Relaxed structures: KBrF6

In KBrF6, one K atom in 8 was replaced by Na, Rb or Cs. All runs used one cell of 64 atoms, in which the atoms and the lattice relaxed.

KBrF6 (R-3m), relaxed in r2SCAN+D3(BJ):
{"group": "R-3m", "cell": {"a": 7.529, "c": 7.228}, "sites": [["Br", "3b", 0, 0, 0.5], ["F", "18h", 0.1022, 0.5511, 0.3217], ["K", "3a", 0, 0, 0]]}

Na substituting for K in KBrF6 (R-3m), 1 in 8, relaxed in HSE06:
{"group": "R-3m", "cell": {"a": 15.411, "c": 14.873}, "sites": [["Br", "6c", 0, 0, 0.2401], ["Br", "18h", 0.001, 0.5005, 0.751], ["F", "18h", 0.0555, 0.1111, 0.8355], ["F", "18h", 0.0562, 0.1124, 0.3141], ["F", "18h", 0.1094, 0.2187, 0.0126], ["F", "18h", 0.1103, 0.2205, 0.5094], ["F", "36i", 0.0539, 0.443, 0.3243], ["F", "36i", 0.0546, 0.2776, 0.1593], ["K", "3b", 0, 0, 0.5], ["K", "9d", 0, 0.5, 0.5], ["K", "9e", 0, 0.5, 0], ["Na", "3a", 0, 0, 0]]}

Na substituting for K in KBrF6 (R-3m), 1 in 8, relaxed in PBEsol:
{"group": "R-3m", "cell": {"a": 15.347, "c": 14.586}, "sites": [["Br", "6c", 0, 0, 0.2398], ["Br", "18h", 0.0005, 0.5003, 0.751], ["F", "18h", 0.0563, 0.1126, 0.8386], ["F", "18h", 0.0569, 0.1137, 0.3164], ["F", "18h", 0.1091, 0.2181, 0.0095], ["F", "18h", 0.1095, 0.2189, 0.5063], ["F", "36i", 0.0532, 0.277, 0.1618], ["F", "36i", 0.0538, 0.2778, 0.6599], ["K", "3b", 0, 0, 0.5], ["K", "9d", 0, 0.5, 0.5], ["K", "9e", 0, 0.5, 0], ["Na", "3a", 0, 0, 0]]}

Na substituting for K in KBrF6 (R-3m), 1 in 8, relaxed in r2SCAN:
{"group": "R-3m", "cell": {"a": 15.121, "c": 14.466}, "sites": [["Br", "6c", 0, 0, 0.2401], ["Br", "18h", 0.0011, 0.5005, 0.7512], ["F", "18h", 0.0569, 0.1138, 0.8391], ["F", "18h", 0.0577, 0.1154, 0.3174], ["F", "18h", 0.1079, 0.2158, 0.0094], ["F", "18h", 0.1089, 0.2179, 0.5055], ["F", "36i", 0.0514, 0.2757, 0.1625], ["F", "36i", 0.0526, 0.2776, 0.6603], ["K", "3b", 0, 0, 0.5], ["K", "9d", 0, 0.5, 0.5], ["K", "9e", 0, 0.5, 0], ["Na", "3a", 0, 0, 0]]}

Na substituting for K in KBrF6 (R-3m), 1 in 8, relaxed in r2SCAN+D3(BJ):
{"group": "R-3m", "cell": {"a": 15.01, "c": 14.353}, "sites": [["Br", "6c", 0, 0, 0.2405], ["Br", "18h", 0.0013, 0.5006, 0.7513], ["F", "18h", 0.0572, 0.1144, 0.8394], ["F", "18h", 0.0581, 0.1161, 0.3184], ["F", "18h", 0.1074, 0.2148, 0.0091], ["F", "18h", 0.1087, 0.2173, 0.5048], ["F", "36i", 0.0506, 0.2753, 0.1632], ["F", "36i", 0.052, 0.2774, 0.6608], ["K", "3b", 0, 0, 0.5], ["K", "9d", 0, 0.5, 0.5], ["K", "9e", 0, 0.5, 0], ["Na", "3a", 0, 0, 0]]}

Rb substituting for K in KBrF6 (R-3m), 1 in 8, relaxed in HSE06:
{"group": "R-3m", "cell": {"a": 15.497, "c": 15.088}, "sites": [["Br", "6c", 0, 0, 0.2541], ["Br", "18h", 0.0014, 0.5007, 0.2505], ["F", "18h", 0.0556, 0.1113, 0.3274], ["F", "18h", 0.0561, 0.1123, 0.8184], ["F", "18h", 0.1086, 0.5543, 0.6743], ["F", "18h", 0.1109, 0.2218, 0.5092], ["F", "36i", 0.0537, 0.2751, 0.6561], ["F", "36i", 0.0551, 0.2775, 0.1551], ["K", "3b", 0, 0, 0.5], ["K", "9d", 0, 0.5, 0.5], ["K", "9e", 0, 0.5, 0], ["Rb", "3a", 0, 0, 0]]}

Rb substituting for K in KBrF6 (R-3m), 1 in 8, relaxed in PBEsol:
{"group": "R-3m", "cell": {"a": 15.423, "c": 14.783}, "sites": [["Br", "6c", 0, 0, 0.2543], ["Br", "18h", 0.0011, 0.5006, 0.2506], ["F", "18h", 0.0565, 0.113, 0.3302], ["F", "18h", 0.0569, 0.1137, 0.8207], ["F", "18h", 0.1102, 0.2203, 0.5069], ["F", "18h", 0.1107, 0.5553, 0.6718], ["F", "36i", 0.0524, 0.2748, 0.6591], ["F", "36i", 0.0535, 0.2766, 0.1577], ["K", "3b", 0, 0, 0.5], ["K", "9d", 0, 0.5, 0.5], ["K", "9e", 0, 0.5, 0], ["Rb", "3a", 0, 0, 0]]}

Rb substituting for K in KBrF6 (R-3m), 1 in 8, relaxed in r2SCAN:
{"group": "R-3m", "cell": {"a": 15.212, "c": 14.648}, "sites": [["Br", "6c", 0, 0, 0.2545], ["Br", "18h", 0.0015, 0.5008, 0.2506], ["F", "18h", 0.0572, 0.1143, 0.331], ["F", "18h", 0.0577, 0.1155, 0.8211], ["F", "18h", 0.1093, 0.2185, 0.5061], ["F", "18h", 0.1109, 0.2218, 0.0044], ["F", "36i", 0.0508, 0.2738, 0.6597], ["F", "36i", 0.0522, 0.2761, 0.1584], ["K", "3b", 0, 0, 0.5], ["K", "9d", 0, 0.5, 0.5], ["K", "9e", 0, 0.5, 0], ["Rb", "3a", 0, 0, 0]]}

Rb substituting for K in KBrF6 (R-3m), 1 in 8, relaxed in r2SCAN+D3(BJ):
{"group": "R-3m", "cell": {"a": 15.105, "c": 14.534}, "sites": [["Br", "6c", 0, 0, 0.2544], ["Br", "18h", 0.0016, 0.5008, 0.2506], ["F", "18h", 0.0575, 0.115, 0.3315], ["F", "18h", 0.0581, 0.1162, 0.8217], ["F", "18h", 0.1088, 0.2177, 0.5055], ["F", "18h", 0.1106, 0.2213, 0.0038], ["F", "36i", 0.05, 0.2735, 0.6603], ["F", "36i", 0.0516, 0.2759, 0.1591], ["K", "3b", 0, 0, 0.5], ["K", "9d", 0, 0.5, 0.5], ["K", "9e", 0, 0.5, 0], ["Rb", "3a", 0, 0, 0]]}

Cs substituting for K in KBrF6 (R-3m), 1 in 8, relaxed in HSE06:
{"group": "R-3m", "cell": {"a": 15.563, "c": 15.242}, "sites": [["Br", "6c", 0, 0, 0.2596], ["Br", "18h", 0.0037, 0.5018, 0.2515], ["Cs", "3a", 0, 0, 0], ["F", "18h", 0.0552, 0.1104, 0.3323], ["F", "18h", 0.0564, 0.1129, 0.8113], ["F", "18h", 0.1031, 0.5515, 0.6707], ["F", "18h", 0.1108, 0.5554, 0.1749], ["F", "36i", 0.0517, 0.2713, 0.6549], ["F", "36i", 0.0555, 0.2773, 0.1517], ["K", "3b", 0, 0, 0.5], ["K", "9d", 0, 0.5, 0.5], ["K", "9e", 0, 0.5, 0]]}

Cs substituting for K in KBrF6 (R-3m), 1 in 8, relaxed in PBEsol:
{"group": "R-3m", "cell": {"a": 15.491, "c": 14.914}, "sites": [["Br", "6c", 0, 0, 0.2596], ["Br", "18h", 0.0031, 0.5015, 0.2512], ["Cs", "3a", 0, 0, 0], ["F", "18h", 0.0562, 0.1123, 0.3349], ["F", "18h", 0.0571, 0.1142, 0.8138], ["F", "18h", 0.106, 0.553, 0.6691], ["F", "18h", 0.1104, 0.2209, 0.506], ["F", "36i", 0.0509, 0.2718, 0.6577], ["F", "36i", 0.0539, 0.2766, 0.1552], ["K", "3b", 0, 0, 0.5], ["K", "9d", 0, 0.5, 0.5], ["K", "9e", 0, 0.5, 0]]}

Cs substituting for K in KBrF6 (R-3m), 1 in 8, relaxed in r2SCAN:
{"group": "R-3m", "cell": {"a": 15.289, "c": 14.789}, "sites": [["Br", "6c", 0, 0, 0.26], ["Br", "18h", 0.0039, 0.502, 0.251], ["Cs", "3a", 0, 0, 0], ["F", "18h", 0.0567, 0.1133, 0.3359], ["F", "18h", 0.0581, 0.1163, 0.8135], ["F", "18h", 0.1059, 0.553, 0.6683], ["F", "18h", 0.1094, 0.2187, 0.5051], ["F", "36i", 0.0491, 0.2704, 0.6581], ["F", "36i", 0.0528, 0.2764, 0.1559], ["K", "3b", 0, 0, 0.5], ["K", "9d", 0, 0.5, 0.5], ["K", "9e", 0, 0.5, 0]]}

Cs substituting for K in KBrF6 (R-3m), 1 in 8, relaxed in r2SCAN+D3(BJ):
{"group": "R-3m", "cell": {"a": 15.179, "c": 14.665}, "sites": [["Br", "6c", 0, 0, 0.2598], ["Br", "18h", 0.0041, 0.502, 0.2509], ["Cs", "3a", 0, 0, 0], ["F", "18h", 0.057, 0.114, 0.3362], ["F", "18h", 0.0586, 0.1172, 0.8142], ["F", "18h", 0.1065, 0.5533, 0.6678], ["F", "18h", 0.1089, 0.2178, 0.5045], ["F", "36i", 0.0484, 0.2701, 0.6588], ["F", "36i", 0.0522, 0.2763, 0.1568], ["K", "3b", 0, 0, 0.5], ["K", "9d", 0, 0.5, 0.5], ["K", "9e", 0, 0.5, 0]]}
